Relaxed structures from a DFT study of the gas-phase reaction Si(CH3)3(NHSi(CH3)3) + cyclo[OSiH2OSiH2OSiH2OSiH2] → Si(CH3)3(NHSiH2OSiH2OSiH2OSiH2OSi(CH3)3); second reactant: a molecular model of a siloxane ring of four Si, surface modeled: silica

They can include metastable forms and fragments. Learned potentials proposed many of the starting structures.

A free molecule (6 C, 27 H, 1 N, 4 O and 6 Si atoms, singlet), relaxed in ωB97X-D3(BJ):
44
pbc="F F F"
C 3.376 1.326 1.372
H 3.045 2.335 1.082
H 3.271 1.237 2.466
H 4.447 1.231 1.131
Si 2.375 0.012 0.499
C 2.446 0.217 -1.356
H 1.827 -0.546 -1.856
H 3.479 0.106 -1.725
H 2.075 1.206 -1.664
C 3.045 -1.67 0.976
H 2.483 -2.475 0.476
H 2.967 -1.829 2.064
H 4.107 -1.77 0.698
N 0.701 0.161 0.955
H 0.045 0.089 0.185
Si 0.027 0.062 2.514
H -0.975 -1.027 2.632
H 1.137 -0.155 3.476
O -0.779 1.441 2.928
Si -0.582 2.991 2.467
H 0.834 3.403 2.653
H -1.497 3.821 3.279
O -0.974 3.201 0.89
Si -0.207 3.424 -0.532
H -0.647 4.718 -1.1
H 1.26 3.403 -0.329
O -0.588 2.244 -1.59
Si -1.71 1.145 -2.016
H -1.592 0.913 -3.474
H -3.066 1.644 -1.672
O -1.41 -0.237 -1.209
Si -2.01 -1.789 -1.125
C -3.388 -1.807 0.126
H -3.024 -1.484 1.114
H -3.81 -2.82 0.233
H -4.204 -1.13 -0.175
C -0.601 -2.884 -0.597
H -0.234 -2.598 0.4
H 0.241 -2.813 -1.304
H -0.922 -3.938 -0.555
C -2.64 -2.262 -2.816
H -1.838 -2.21 -3.569
H -3.454 -1.594 -3.141
H -3.035 -3.291 -2.811
